Relaxed surfaces of W2IrN (P-6m2)

Miller indices refer to the conventional cell with roughly a = 2.8 Å, c = 7.2 Å. A slab's termination, or an adsorbate's site, needn't be the most stable one. Unless it was free, the lattice is the bulk crystal's, which may come from another functional.

A (0001) slab (4 Ir, 4 N and 8 W atoms), relaxed in r2SCAN:
16
Lattice="2.8388 0 0 0 4.9169 0 0 0 29.132" pbc="T T F"
N 1.419 0.715 7.672
W 0 1.663 8.699
W 1.419 4.095 8.82
Ir 1.419 0.833 10.973
Ir 0 3.297 11.008
W 0 1.652 13.131
W 1.419 4.117 13.142
N 1.419 0.834 14.555
N 0 3.292 14.577
W 0 1.659 15.99
W 1.419 4.111 16.001
Ir 1.419 0.839 18.124
Ir 0 3.291 18.159
W 0 1.636 20.312
W 1.419 4.121 20.433
N 0 3.174 21.46

A (0001) slab (2 Ir, 2 N and 4 W atoms), relaxed in r2SCAN with the first 3 atoms held:
8
Lattice="2.8388 0 0 -1.4194 2.4584 0 0 0 26.9593" pbc="T T F"
N 1.419 0.819 10.968
W 0 1.639 12.393
Ir 1.419 0.819 14.566
Ir 1.419 0.819 7.488
W 0 1.639 9.536
W 0 1.639 16.74
N 1.419 0.819 18.169
W 0 1.639 19.569

A (10-10) slab (6 Ir, 6 N and 12 W atoms), relaxed in r2SCAN with the first 8 atoms held:
24
Lattice="2.8388 0 0 0 7.196 0 0 0 27.8517" pbc="T T F"
W 1.419 1.425 12.287
W 1.419 5.771 12.287
N 0 0 13.106
Ir 0 3.598 13.106
W 0 1.425 14.745
W 0 5.771 14.745
N 1.419 0 15.565
Ir 1.419 3.598 15.565
W 1.419 1.44 7.419
W 1.419 5.756 7.419
Ir 0 3.598 8.131
N 0 0 8.172
W 0 1.414 9.808
W 0 5.782 9.808
N 1.419 0 10.646
Ir 1.419 3.598 10.64
W 1.419 1.416 17.211
W 1.419 5.78 17.211
N 0 0 18.014
Ir 0 3.598 17.973
W 0 1.391 19.709
W 0 5.805 19.709
Ir 1.419 3.598 20.233
N 1.419 0 20.369

A (20-21) slab (9 Ir, 9 N and 18 W atoms), relaxed in r2SCAN with the first 14 atoms held:
36
Lattice="2.8388 0 0 1.4194 14.6004 0 0 0 25.4811" pbc="T T F"
N 1.419 6.403 10.841
W 2.839 12.23 11.005
Ir 1.419 9.95 11.447
W 1.419 0.439 11.485
N 1.419 13.497 12.053
W 1.419 4.722 12.217
Ir 2.839 2.443 12.659
W 1.419 7.532 12.697
N 2.839 5.989 13.264
W 1.419 11.816 13.428
W 2.839 0.025 13.908
Ir 2.839 9.536 13.87
N 2.839 13.083 14.476
W 2.839 4.308 14.64
W 1.419 5.507 7.404
W 1.419 8.373 7.92
Ir 2.839 3.371 7.988
N 2.839 6.821 8.353
W 1.419 12.642 8.64
W 2.839 0.83 9.014
Ir 2.839 10.373 8.997
N 2.839 13.906 9.627
W 2.839 5.131 9.779
W 2.839 7.921 10.249
Ir 1.419 2.835 10.274
Ir 1.419 2.029 15.043
W 2.839 7.115 15.098
N 1.419 5.598 15.672
W 2.839 11.394 15.904
Ir 1.419 9.082 16.191
W 2.839 14.156 16.372
N 1.419 12.663 16.787
W 1.419 3.92 17.122
Ir 2.839 1.661 17.28
W 1.419 6.678 17.457
N 2.839 5.227 17.974
